Relaxed point defects in Na6Mg3Si4Se12 (P2)

Each is one defect in a periodic cell, named by the atoms that it adds and removes. Nearby atoms may have rearranged, and its site needn't be the most stable one. Unless it was free, the lattice is the bulk crystal's, which may come from another functional.

One interstitial Se atom (Mg9Na18Se37Si12, charge -2), relaxed in r2SCAN+rVV10:
76
Lattice="0 -11.5751 0 -8.8846 0 7.4673 -11.1352 0 -7.4909" pbc="T T T"
Si -11.13 -0.048 -6.365
Se -10.024 -1.986 -5.872
Se -10.067 -9.744 -5.727
Se -9.966 -5.675 -5.741
Na -8.55 -0.216 -3.929
Na -8.871 -7.851 -3.782
Na -12.189 -5.792 -3.765
Na -8.826 -3.72 -3.783
Na -12.195 -9.709 -3.729
Na -15.526 -7.823 -3.698
Na -15.527 -3.719 -3.74
Na -15.535 -0.2 -3.71
Se -14.425 -9.838 -1.865
Se -17.731 -7.639 -1.887
Se -11.067 -3.955 -1.895
Se -7.792 -9.855 -1.819
Se -10.967 -7.773 -1.821
Se -4.329 -7.745 -1.758
Se -14.485 -5.719 -1.83
Se -7.787 -5.74 -1.81
Se -17.806 -3.846 -1.779
Se -11.144 -11.558 -1.748
Se -14.451 -2.008 -1.671
Se -4.504 -3.928 -1.625
Se -7.627 -2.01 -1.636
Se -4.337 -11.42 -1.338
Si -9.974 -5.818 -1.195
Si -16.663 -5.729 -1.183
Si -3.328 -5.812 -1.117
Si -6.584 -0.04 -1.056
Si -13.335 -0.109 -0.972
Mg -16.744 -9.575 -0.339
Mg -9.838 -1.889 -0.261
Mg -13.258 -3.882 -0.058
Mg -16.676 -1.822 -0.058
Mg -10.077 -9.775 0.021
Na -13.335 -7.833 -0.026
Na -6.673 -7.804 0.005
Mg -6.664 -3.97 0.057
Mg -3.335 -1.927 0.072
Mg -3.313 -9.635 0.229
Si -16.662 -5.752 1.091
Si -9.987 -5.793 1.097
Se -15.837 -11.265 1.237
Si -3.318 -5.793 1.161
Se -11.815 -2.109 1.201
Si -6.676 -0.06 1.216
Si -13.448 -0.291 1.363
Se -9.016 -7.758 1.747
Se -15.692 -7.697 1.721
Se -12.174 -5.763 1.731
Se -15.521 -3.862 1.679
Se -8.807 -3.946 1.698
Se -2.177 -3.899 1.734
Se -5.568 -2.006 1.719
Se -8.882 -0.045 1.724
Se -12.208 -9.878 1.751
Se -2.278 -7.711 1.842
Se -5.482 -5.741 1.836
Se -2.18 -0.055 1.78
Se -5.543 -9.788 1.938
Se -14.024 -1.252 3.342
Na -14.444 -9.878 3.643
Na -11.188 -7.876 3.649
Na -11.58 -3.503 3.608
Na -7.884 -9.634 3.71
Na -14.451 -5.778 3.694
Na -7.827 -5.705 3.716
Na -11.302 -0.222 3.742
Se -10.072 -5.658 5.634
Se -6.788 -0.012 5.605
Se -10.101 -9.791 5.684
Se -10.048 -2.009 5.811
Si -8.948 -0.065 6.307
Na -8.909 -7.715 7.42
Mg -8.875 -3.889 7.432

One interstitial Se atom (Mg9Na18Se37Si12, charge -4), relaxed in r2SCAN+rVV10:
76
Lattice="0 -11.5751 0 -8.8846 0 7.4673 -11.1352 0 -7.4909" pbc="T T T"
Si -11.113 -11.555 -6.342
Se -10.014 -1.932 -5.864
Se -10.134 -9.654 -5.669
Se -9.985 -5.617 -5.721
Se -13.257 -0.058 -5.594
Na -8.497 -0.25 -3.85
Na -15.576 -7.771 -3.754
Na -12.209 -5.792 -3.75
Na -12.187 -9.718 -3.66
Na -8.806 -7.97 -3.66
Na -5.577 -5.626 -3.736
Na -8.946 -3.718 -3.706
Na -15.589 -0.207 -3.746
Se -14.461 -9.813 -1.914
Se -17.761 -7.587 -1.884
Se -7.757 -9.906 -1.803
Se -11.007 -7.803 -1.783
Se -4.331 -7.595 -1.794
Se -7.844 -5.824 -1.806
Se -14.517 -5.684 -1.804
Se -11.232 -4.036 -1.81
Se -17.836 -3.821 -1.777
Se -4.465 -3.767 -1.718
Se -11.219 -0.041 -1.687
Se -14.486 -1.994 -1.628
Se -8.082 -2.179 -1.55
Si -6.344 -0.274 -1.472
Se -4.024 -11.082 -1.222
Si -10.028 -5.843 -1.159
Si -16.687 -5.688 -1.159
Si -3.35 -5.679 -1.152
Si -13.396 -0.076 -0.896
Mg -16.74 -9.547 -0.479
Mg -6.755 -3.863 -0.075
Mg -9.998 -9.846 -0.026
Na -13.355 -7.862 0.005
Na -6.66 -7.868 -0.03
Mg -13.284 -3.878 0.035
Mg -0.005 -3.811 0.001
Mg -10.011 -1.882 -0.029
Mg -16.681 -1.759 -0.04
Mg -3.355 -1.737 0
Mg -3.303 -9.564 0.532
Si -6.619 -0.073 0.865
Si -10.005 -5.839 1.132
Si -16.68 -5.689 1.123
Si -3.343 -5.684 1.13
Se -15.975 -11.133 1.207
Se -11.961 -2.164 1.479
Si -13.63 -0.239 1.45
Se -5.537 -1.995 1.608
Se -8.809 -0.042 1.645
Se -15.564 -3.786 1.705
Se -2.19 -3.822 1.749
Se -12.231 -9.884 1.773
Se -9.013 -7.792 1.757
Se -15.702 -7.616 1.752
Se -12.19 -5.814 1.783
Se -5.508 -5.689 1.779
Se -8.811 -4.022 1.775
Se -5.574 -9.81 1.925
Se -2.255 -7.583 1.855
Na -7.838 -9.731 3.632
Na -14.437 -9.649 3.73
Na -11.197 -7.931 3.651
Na -7.822 -5.784 3.717
Na -11.13 -3.692 3.674
Na -4.443 -3.677 3.731
Se -14.394 -0.946 3.69
Na -11.465 -0.209 3.839
Se -9.869 -9.651 5.619
Se -6.758 -0.047 5.598
Se -10.045 -5.602 5.689
Se -10.011 -1.93 5.836
Si -8.911 -11.552 6.314
Na -8.886 -7.652 7.457

One interstitial Se atom (Mg9Na18Se37Si12, charge +1, atomic moments summing to 0.6 μB), relaxed in r2SCAN+rVV10:
76
Lattice="0 -11.5751 0 -8.8846 0 7.4673 -11.1352 0 -7.4909" pbc="T T T"
Mg -11.047 -3.958 -7.383
Si -11.102 -0.002 -6.276
Se -9.99 -1.939 -5.805
Se -9.948 -5.705 -5.665
Se -9.967 -9.733 -5.627
Na -12.259 -9.568 -3.766
Na -12.246 -5.712 -3.774
Na -8.886 -3.689 -3.761
Na -8.866 -0.14 -3.75
Na -8.872 -7.784 -3.73
Na -5.602 -5.768 -3.734
Na -15.572 -3.694 -3.746
Se -14.518 -9.759 -1.874
Se -11.143 -11.527 -1.767
Se -7.82 -9.778 -1.807
Se -17.685 -7.685 -1.803
Se -11.02 -7.692 -1.831
Se -4.307 -7.695 -1.797
Se -14.5 -5.675 -1.831
Se -7.834 -5.689 -1.829
Se -11.157 -3.862 -1.787
Se -17.764 -11.511 -1.709
Se -17.796 -3.86 -1.687
Se -4.503 -3.849 -1.701
Se -7.767 -1.965 -1.682
Se -14.466 -1.947 -1.702
Se -4.445 -0.001 -1.673
Si -10.013 -5.751 -1.197
Si -13.361 -0.012 -1.203
Si -16.659 -5.763 -1.143
Si -3.319 -5.745 -1.146
Si -6.674 -0.043 -1.148
Mg -10.066 -9.618 -0.075
Na -13.368 -7.752 -0.064
Mg -13.372 -3.873 -0.075
Mg -6.635 -3.913 -0.078
Mg -10.062 -1.89 -0.14
Mg -3.333 -9.653 0.008
Mg -16.66 -9.625 -0.013
Na -6.656 -7.725 -0.021
Mg -16.65 -1.902 0.001
Mg -3.477 -1.934 0.087
Si -16.656 -5.761 1.134
Si -10.063 -5.81 1.083
Si -3.334 -5.743 1.131
Si -13.356 -0.019 1.066
Si -6.67 -0.037 1.13
Se -8.845 -3.886 1.478
Se -12.252 -1.958 1.529
Se -2.206 -11.561 1.685
Se -15.551 -11.535 1.667
Se -8.896 -11.543 1.656
Se -12.222 -5.704 1.728
Se -15.523 -3.861 1.712
Se -2.196 -3.835 1.7
Se -5.632 -1.988 1.685
Se -12.181 -9.777 1.761
Se -5.516 -9.782 1.802
Se -15.656 -7.708 1.772
Se -9.001 -7.695 1.76
Se -2.329 -7.685 1.769
Se -5.509 -5.658 1.775
Na -14.437 -9.612 3.713
Na -7.768 -9.59 3.724
Na -11.102 -7.759 3.708
Na -4.451 -7.756 3.719
Na -7.777 -5.638 3.721
Na -11.548 -3.742 3.658
Na -11.207 -0.158 3.7
Na -4.429 -0.154 3.713
Se -9.156 -2.345 3.761
Se -10.049 -9.782 5.638
Se -10.049 -5.587 5.631
Se -9.882 -1.913 6.062
Si -8.784 -11.476 6.418
Na -8.887 -7.711 7.443

One interstitial Se atom (Mg9Na18Se37Si12, charge +3, atomic moments summing to 0.6 μB), relaxed in r2SCAN+rVV10:
76
Lattice="0 -11.5751 0 -8.8846 0 7.4673 -11.1352 0 -7.4909" pbc="T T T"
Na -11.054 -7.607 -7.427
Si -11.09 -11.54 -6.48
Se -9.999 -1.901 -5.957
Se -9.933 -9.73 -5.773
Se -9.891 -5.649 -5.633
Na -12.19 -9.565 -3.767
Na -15.514 -7.72 -3.75
Na -8.865 -7.721 -3.761
Na -12.212 -5.666 -3.758
Na -8.973 -3.626 -3.776
Na -15.397 -0.106 -3.793
Na -5.568 -9.488 -3.689
Na -15.514 -3.612 -3.742
Na -5.54 -1.993 -3.698
Na -9.015 -0.062 -3.729
Se -14.498 -5.634 -1.865
Se -17.677 -11.495 -1.821
Se -14.428 -9.73 -1.752
Se -7.802 -9.688 -1.826
Se -17.66 -7.658 -1.812
Se -4.24 -7.672 -1.802
Se -10.968 -7.642 -1.799
Se -7.783 -5.581 -1.848
Se -4.491 -11.513 -1.709
Se -17.797 -3.803 -1.727
Se -11.125 -3.792 -1.719
Se -4.386 -3.829 -1.727
Se -7.728 -1.914 -1.709
Se -11.061 -11.484 -1.584
Se -14.351 -1.908 -1.57
Si -16.658 -5.708 -1.163
Si -9.951 -5.693 -1.181
Si -13.269 -11.542 -1.06
Si -6.702 -11.531 -1.146
Si -3.242 -5.732 -1.142
Mg -16.65 -9.573 -0.055
Mg -9.861 -9.525 -0.056
Na -13.304 -7.607 -0.07
Mg -13.321 -3.962 -0.097
Mg -16.637 -1.882 -0.064
Mg -3.381 -9.544 0.03
Na -6.613 -7.625 -0.029
Mg -19.91 -3.977 0.045
Mg -6.62 -3.871 -0.002
Mg -9.937 -1.929 -0.03
Mg -3.29 -1.891 -0.013
Si -16.623 -5.74 1.122
Si -9.951 -5.688 1.092
Si -3.277 -5.695 1.133
Si -6.549 -0.006 1.143
Si -13.324 -0.001 1.221
Se -2.162 -11.473 1.543
Se -8.779 -11.518 1.597
Se -5.485 -1.94 1.619
Se -8.957 -7.635 1.747
Se -12.138 -5.607 1.749
Se -15.478 -3.82 1.666
Se -8.816 -3.789 1.687
Se -2.112 -3.791 1.668
Se -15.516 -11.518 1.791
Se -5.43 -9.723 1.782
Se -15.609 -7.685 1.751
Se -2.275 -7.65 1.761
Se -5.442 -5.611 1.787
Se -12.148 -1.864 1.844
Se -12.022 -9.858 2.083
Na -7.631 -9.489 3.618
Na -11.037 -7.544 3.698
Na -14.411 -5.75 3.714
Na -7.683 -5.633 3.698
Na -10.967 -3.774 3.714
Se -10.974 -0.012 3.722
Se -10.028 -9.875 5.313
Se -9.981 -1.83 5.573
Se -9.947 -5.643 5.688
Si -8.725 -0.028 6.2

One interstitial Se atom (Mg9Na18Se37Si12, charge -1, atomic moments summing to 0.6 μB), relaxed in r2SCAN+rVV10:
76
Lattice="0 -11.5751 0 -8.8846 0 7.4673 -11.1352 0 -7.4909" pbc="T T T"
Si -11.123 -0.06 -6.369
Se -10.033 -2.004 -5.874
Se -10.045 -9.752 -5.723
Se -9.959 -5.684 -5.731
Na -8.665 -0.163 -3.892
Na -8.879 -7.832 -3.778
Na -12.195 -5.785 -3.761
Na -15.527 -3.729 -3.753
Na -8.844 -3.695 -3.773
Na -12.214 -9.703 -3.713
Na -15.534 -7.833 -3.725
Na -15.533 -0.207 -3.718
Se -17.727 -7.66 -1.886
Se -14.454 -9.848 -1.827
Se -7.786 -9.841 -1.803
Se -10.971 -7.762 -1.824
Se -4.322 -7.742 -1.773
Se -14.489 -5.726 -1.836
Se -7.786 -5.726 -1.826
Se -17.82 -3.872 -1.801
Se -11.088 -3.937 -1.824
Se -4.456 -3.894 -1.703
Se -14.397 -2.032 -1.687
Se -11.123 -0.011 -1.709
Se -7.71 -2.005 -1.612
Se -4.34 -11.533 -1.378
Si -16.665 -5.75 -1.194
Si -9.966 -5.815 -1.191
Si -3.323 -5.795 -1.147
Si -6.608 -0.062 -1.074
Si -13.327 -0.11 -1.009
Mg -16.785 -9.549 -0.255
Mg -16.703 -1.955 -0.155
Mg -9.917 -1.925 -0.12
Mg -10.045 -9.756 0.008
Na -13.331 -7.82 -0.038
Na -6.66 -7.787 -0.002
Mg -13.267 -3.909 -0.04
Mg -6.646 -3.943 0.011
Mg -3.323 -1.957 0.103
Mg -3.289 -9.658 0.158
Si -16.669 -5.765 1.084
Si -9.989 -5.814 1.093
Si -3.322 -5.79 1.135
Se -15.861 -11.451 1.17
Si -6.673 -0.07 1.2
Si -13.409 -0.213 1.321
Se -11.957 -2.094 1.42
Se -8.998 -7.762 1.748
Se -15.694 -7.723 1.704
Se -12.17 -5.769 1.737
Se -15.528 -3.877 1.66
Se -8.823 -3.946 1.69
Se -2.173 -3.904 1.729
Se -5.583 -2.019 1.715
Se -8.885 -0.033 1.727
Se -12.205 -9.845 1.763
Se -2.294 -7.713 1.812
Se -5.488 -5.724 1.799
Se -2.174 -0.038 1.768
Se -5.517 -9.805 1.89
Se -14.369 -0.891 3.345
Na -14.447 -9.613 3.684
Na -7.849 -9.641 3.709
Na -11.141 -7.867 3.677
Na -14.432 -5.726 3.693
Na -7.796 -5.744 3.686
Na -11.153 -3.705 3.663
Na -11.256 -0.211 3.747
Se -10.046 -5.688 5.638
Se -6.76 0 5.628
Se -10.088 -9.8 5.675
Se -10.031 -2.008 5.819
Si -8.926 -0.069 6.306
Na -8.908 -7.722 7.425
Mg -8.881 -3.896 7.441

One interstitial Se atom (Mg9Na18Se37Si12, charge -3, atomic moments summing to 0.5 μB), relaxed in r2SCAN+rVV10:
76
Lattice="0 -11.5751 0 -8.8846 0 7.4673 -11.1352 0 -7.4909" pbc="T T T"
Si -11.114 -11.573 -6.344
Se -10.017 -1.949 -5.859
Se -10.089 -9.688 -5.683
Se -9.98 -5.63 -5.711
Se -13.27 -0.039 -5.624
Na -8.542 -0.238 -3.87
Na -15.581 -7.794 -3.752
Na -12.176 -9.722 -3.665
Na -8.829 -7.908 -3.706
Na -12.207 -5.751 -3.737
Na -5.57 -5.654 -3.745
Na -8.886 -3.7 -3.704
Se -14.446 -9.812 -1.885
Se -17.757 -7.604 -1.89
Se -7.768 -9.876 -1.841
Se -10.999 -7.779 -1.792
Se -4.33 -7.627 -1.774
Se -7.828 -5.791 -1.798
Se -14.514 -5.689 -1.814
Se -11.178 -3.98 -1.785
Se -17.834 -3.826 -1.78
Se -4.461 -3.802 -1.714
Se -11.197 -0.036 -1.664
Se -14.477 -1.987 -1.629
Se -7.975 -2.115 -1.538
Si -6.4 -0.199 -1.471
Se -4.083 -11.167 -1.253
Si -10.01 -5.827 -1.157
Si -16.688 -5.7 -1.171
Si -3.342 -5.705 -1.138
Si -13.383 -0.076 -0.901
Mg -16.728 -9.543 -0.429
Mg -16.693 -1.796 -0.052
Mg -10.01 -9.816 -0.017
Na -13.349 -7.839 -0.002
Na -6.67 -7.84 -0.024
Na -0.005 -7.672 -0.004
Mg -13.309 -3.883 0.01
Mg -6.716 -3.884 -0.039
Mg -0.002 -3.836 0
Mg -10.01 -1.9 -0.027
Mg -3.332 -1.794 0.019
Mg -3.303 -9.562 0.448
Si -6.64 -0.076 0.878
Si -10.014 -5.826 1.13
Si -16.684 -5.706 1.11
Si -3.339 -5.703 1.145
Se -15.931 -11.186 1.232
Se -12.038 -2.114 1.491
Si -13.609 -0.201 1.453
Se -5.546 -1.986 1.605
Se -8.828 -0.039 1.628
Se -15.699 -7.637 1.734
Se -15.563 -3.807 1.693
Se -12.241 -9.874 1.808
Se -9.021 -7.777 1.763
Se -12.196 -5.79 1.772
Se -5.51 -5.693 1.79
Se -8.846 -3.977 1.753
Se -2.19 -3.831 1.754
Se -5.581 -9.813 1.872
Se -2.269 -7.607 1.869
Na -7.846 -9.729 3.64
Na -14.443 -9.643 3.72
Na -11.188 -7.899 3.679
Na -7.82 -5.748 3.712
Na -11.15 -3.688 3.677
Na -4.443 -3.675 3.733
Se -14.417 -1.001 3.702
Na -4.451 -0.194 3.742
Na -11.451 -0.216 3.85
Se -9.928 -9.687 5.647
Se -6.751 -0.028 5.616
Se -10.046 -5.625 5.684
Se -10.004 -1.949 5.833
Si -8.91 -11.571 6.319

Na in place of one Si atom (Mg9Na19Se36Si11, charge +1), loosely relaxed in r2SCAN+rVV10:
75
Lattice="0 -11.5751 0 -8.8846 0 7.4673 -11.1352 0 -7.4909" pbc="T T T"
Se -10.231 -11.062 -6.231
Se -9.819 -1.845 -5.873
Se -9.939 -5.41 -5.682
Na -12.247 -1.819 -3.952
Na -12.303 -9.757 -3.94
Na -12.241 -5.768 -3.762
Na -8.832 -7.623 -3.674
Na -8.65 -3.622 -3.737
Na -8.656 -0.167 -3.733
Se -14.432 -9.718 -1.883
Se -7.842 -9.736 -1.865
Se -11.005 -7.686 -1.861
Se -14.499 -5.649 -1.855
Se -17.777 -0.046 -1.852
Se -11.112 -11.535 -1.816
Se -17.696 -7.696 -1.798
Se -4.274 -7.664 -1.79
Se -7.802 -5.628 -1.81
Se -17.796 -3.841 -1.781
Se -11.115 -3.828 -1.776
Se -14.373 -1.939 -1.751
Se -4.466 -11.49 -1.691
Se -4.45 -3.79 -1.698
Se -7.77 -1.919 -1.641
Si -13.311 -11.558 -1.193
Si -16.668 -5.744 -1.195
Si -9.989 -5.746 -1.189
Si -3.319 -5.696 -1.151
Si -6.667 -11.553 -1.136
Mg -16.554 -9.774 -0.244
Na -6.653 -7.673 -0.07
Mg -13.283 -3.883 -0.053
Mg -16.566 -1.961 -0.104
Mg -9.975 -9.6 -0.038
Na -13.364 -7.69 -0.004
Mg -6.654 -3.842 -0.005
Mg -9.982 -1.895 -0.001
Mg -3.382 -9.75 0.206
Mg -3.401 -1.75 0.179
Si -13.288 -11.57 1.088
Si -6.743 -11.556 1.138
Si -16.663 -5.723 1.083
Si -10.022 -5.729 1.099
Si -3.308 -5.746 1.134
Se -15.52 -11.537 1.585
Se -8.966 -11.511 1.646
Se -12.214 -1.929 1.61
Se -15.848 -7.768 1.719
Se -9.001 -7.66 1.736
Se -15.431 -3.883 1.65
Se -8.877 -3.843 1.683
Se -2.168 -3.844 1.708
Se -5.714 -1.943 1.677
Se -2.466 -11.566 1.784
Se -12.161 -9.731 1.776
Se -5.689 -9.666 1.804
Se -2.292 -7.684 1.792
Se -5.48 -5.658 1.78
Se -12.186 -5.635 1.761
Na -4.514 -0.033 3.633
Na -7.856 -9.59 3.747
Na -14.408 -9.541 3.713
Na -4.453 -7.767 3.699
Na -11.064 -7.714 3.739
Na -14.387 -5.712 3.736
Na -7.765 -5.703 3.681
Na -4.497 -3.65 3.684
Na -11.087 -3.573 3.752
Na -11.06 -0.054 3.816
Se -10.033 -5.543 5.623
Se -9.944 -9.689 5.892
Se -9.941 -1.76 6.082
Si -8.732 -11.469 6.524
Na -8.891 -7.465 7.436
Mg -8.876 -3.793 7.38

Na in place of one Si atom (Mg9Na19Se36Si11, charge +3), loosely relaxed in r2SCAN+rVV10:
75
Lattice="0 -11.5751 0 -8.8846 0 7.4673 -11.1352 0 -7.4909" pbc="T T T"
Se -11.059 -11.418 -6.189
Se -10.104 -2.046 -5.831
Se -9.939 -5.426 -5.698
Na -12.219 -5.755 -3.771
Na -8.685 -0.243 -3.765
Na -12.285 -9.485 -3.749
Na -8.758 -7.617 -3.654
Na -8.664 -3.694 -3.674
Na -12.229 -2.06 -3.731
Se -14.443 -9.727 -1.954
Se -11.116 -11.533 -1.851
Se -7.816 -9.764 -1.884
Se -10.95 -7.677 -1.859
Se -14.477 -5.618 -1.854
Se -17.665 -7.634 -1.814
Se -4.327 -7.643 -1.841
Se -7.758 -5.661 -1.785
Se -17.8 -3.774 -1.787
Se -4.476 -3.812 -1.764
Se -14.402 -1.927 -1.758
Se -4.427 -11.507 -1.747
Se -11.081 -3.833 -1.741
Se -7.742 -1.936 -1.635
Se -17.812 -11.468 -1.499
Si -13.312 -11.558 -1.218
Si -6.634 -11.569 -1.173
Si -16.65 -5.674 -1.212
Si -9.94 -5.745 -1.175
Si -3.325 -5.698 -1.189
Mg -16.372 -9.475 -0.233
Mg -3.402 -9.546 -0.102
Na -13.29 -7.658 -0.057
Mg -16.591 -1.954 -0.055
Mg -3.432 -1.91 -0.079
Mg -9.937 -9.599 -0.042
Na -6.64 -7.738 -0.01
Mg -13.276 -3.871 -0.037
Mg -6.655 -3.874 0.005
Mg -9.947 -1.883 0.012
Si -13.321 -11.55 1.061
Si -16.662 -5.658 1.065
Si -9.989 -5.722 1.107
Si -3.321 -5.745 1.093
Si -6.636 -0.007 1.102
Se -15.582 -11.464 1.54
Se -2.183 -3.83 1.639
Se -12.23 -1.898 1.585
Se -5.55 -1.946 1.629
Se -8.841 -11.481 1.675
Se -2.281 -11.49 1.712
Se -12.163 -9.725 1.723
Se -15.786 -7.681 1.709
Se -2.275 -7.685 1.719
Se -12.167 -5.632 1.742
Se -15.47 -3.796 1.657
Se -8.857 -3.821 1.696
Se -5.388 -9.811 1.819
Se -8.988 -7.673 1.753
Se -5.479 -5.679 1.764
Na -14.402 -9.558 3.672
Na -7.751 -9.531 3.708
Na -11.116 -7.721 3.673
Na -4.429 -7.691 3.68
Na -14.395 -5.683 3.675
Na -7.763 -5.667 3.67
Na -4.49 -3.704 3.677
Na -11.132 -3.609 3.676
Na -11.08 -0.069 3.683
Na -4.66 -0.178 3.843
Se -10.048 -5.59 5.569
Se -9.989 -9.686 5.796
Se -9.976 -1.846 5.886
Si -8.889 -11.532 6.372
Mg -8.903 -3.883 7.31
Na -8.864 -7.47 7.39

Na in place of one Si atom (Mg9Na19Se36Si11, charge -1), relaxed in r2SCAN+rVV10:
75
Lattice="0 -11.5751 0 -8.8846 0 7.4673 -11.1352 0 -7.4909" pbc="T T T"
Se -10.056 -9.835 -5.988
Se -10.083 -1.827 -6.031
Se -9.947 -5.607 -5.72
Na -12.211 -9.679 -3.982
Na -9.006 -7.873 -4.008
Na -12.164 -1.865 -3.974
Na -8.938 -0.037 -3.991
Na -8.82 -3.603 -3.905
Na -12.245 -5.794 -3.794
Se -14.474 -9.739 -1.875
Se -7.86 -9.74 -1.898
Se -17.671 -7.659 -1.862
Se -10.982 -7.703 -1.869
Se -14.486 -5.63 -1.855
Se -7.811 -5.647 -1.881
Se -11.126 -11.544 -1.792
Se -4.491 -11.51 -1.794
Se -4.336 -7.649 -1.816
Se -11.126 -3.853 -1.781
Se -17.802 -3.831 -1.801
Se -4.469 -3.817 -1.752
Se -14.383 -1.925 -1.752
Se -7.812 -1.926 -1.728
Se -17.924 -11.561 -1.435
Si -13.334 -11.551 -1.168
Si -6.689 -11.572 -1.228
Si -9.966 -5.766 -1.217
Si -16.672 -5.724 -1.217
Si -3.333 -5.71 -1.156
Na -6.681 -7.713 -0.058
Mg -6.67 -3.851 -0.081
Mg -16.752 -9.681 -0.014
Mg -3.282 -9.684 -0.028
Mg -9.961 -9.626 -0.043
Na -13.314 -7.707 -0.044
Mg -13.316 -3.871 -0.037
Mg -16.737 -1.868 -0.03
Mg -9.978 -1.893 -0.034
Mg -3.288 -1.828 -0.032
Si -3.375 -5.751 1.132
Si -16.662 -5.718 1.066
Si -10 -5.745 1.079
Si -13.279 -0.009 1.118
Si -6.676 0 1.056
Se -2.091 -11.548 1.475
Se -8.884 -11.533 1.635
Se -15.503 -3.818 1.628
Se -12.175 -1.946 1.605
Se -5.572 -1.927 1.575
Se -15.471 -11.538 1.699
Se -15.646 -7.653 1.716
Se -5.556 -5.653 1.739
Se -2.235 -3.87 1.743
Se -8.854 -3.845 1.652
Se -12.098 -9.76 1.783
Se -5.553 -9.75 1.775
Se -9.002 -7.683 1.762
Se -2.363 -7.671 1.78
Se -12.155 -5.634 1.751
Na -14.409 -9.544 3.677
Na -4.466 -7.756 3.692
Na -14.406 -5.691 3.672
Na -7.78 -5.722 3.715
Na -4.541 -3.681 3.688
Na -4.493 -0.087 3.701
Na -11.002 -3.547 3.831
Na -7.794 -9.823 3.949
Na -10.951 -7.876 3.923
Na -10.92 -0.1 3.908
Se -10.04 -5.613 5.668
Se -9.963 -9.847 5.975
Se -9.916 -1.804 6.088
Mg -8.868 -3.778 7.447
Si -8.874 -11.543 7.458
Na -8.872 -7.658 7.451

Na in place of one Si atom (Mg9Na19Se36Si11, charge -3), relaxed in r2SCAN+rVV10:
75
Lattice="0 -11.5751 0 -8.8846 0 7.4673 -11.1352 0 -7.4909" pbc="T T T"
Se -9.978 -1.979 -5.885
Se -9.889 -9.668 -5.8
Se -9.917 -5.665 -5.757
Na -12.134 -9.718 -4.074
Na -8.918 -7.81 -3.963
Na -12.161 -1.786 -4.043
Na -8.929 -0.052 -4.019
Na -8.82 -3.652 -3.912
Na -12.203 -5.802 -3.839
Se -14.378 -9.696 -1.867
Se -7.865 -9.742 -1.88
Se -17.647 -7.658 -1.868
Se -10.978 -7.693 -1.86
Se -14.47 -5.616 -1.887
Se -7.816 -5.638 -1.859
Se -11.092 -11.556 -1.791
Se -4.518 -11.516 -1.795
Se -4.413 -7.626 -1.809
Se -11.131 -3.861 -1.776
Se -17.796 -3.838 -1.816
Se -14.332 -1.929 -1.763
Se -4.504 -3.832 -1.727
Se -7.82 -1.932 -1.727
Se -17.71 -11.56 -1.581
Si -13.306 -11.547 -1.189
Si -9.973 -5.761 -1.205
Si -16.654 -5.721 -1.226
Si -3.356 -5.723 -1.151
Si -6.701 -0.003 -1.208
Na -13.291 -7.679 -0.065
Na -6.698 -7.697 -0.052
Mg -13.325 -3.853 -0.051
Mg -6.67 -3.84 -0.064
Mg -16.793 -9.714 0.012
Mg -3.221 -9.743 -0.03
Mg -9.963 -9.632 -0.047
Na -19.998 -7.763 -0.038
Mg -9.98 -1.895 -0.042
Mg -16.8 -1.84 -0.01
Mg -3.239 -1.784 0.001
Si -3.384 -5.756 1.136
Si -16.632 -5.728 1.058
Si -10 -5.741 1.087
Si -13.266 -0.01 1.096
Si -6.706 -0.002 1.073
Se -8.923 -11.552 1.625
Se -15.476 -3.82 1.606
Se -12.166 -1.948 1.599
Se -5.63 -1.944 1.577
Se -15.44 -11.535 1.705
Se -2.367 -11.544 1.677
Se -15.541 -7.605 1.725
Se -12.156 -5.624 1.745
Se -2.238 -3.884 1.748
Se -8.852 -3.849 1.659
Se -12.096 -9.754 1.761
Se -5.676 -9.707 1.784
Se -9.006 -7.675 1.762
Se -2.377 -7.678 1.778
Se -5.563 -5.651 1.773
Na -14.413 -9.556 3.681
Na -4.459 -7.801 3.691
Na -14.409 -5.671 3.679
Na -4.528 -3.623 3.685
Na -4.522 -0.02 3.728
Na -7.813 -5.736 3.753
Na -11.024 -7.846 3.892
Na -11.042 -3.6 3.852
Na -10.929 -0.122 3.931
Na -7.855 -9.863 4.004
Se -10.06 -5.67 5.699
Se -10.087 -9.71 5.78
Se -10.035 -1.953 5.943
Si -8.853 -11.535 7.372
Mg -8.867 -3.708 7.449
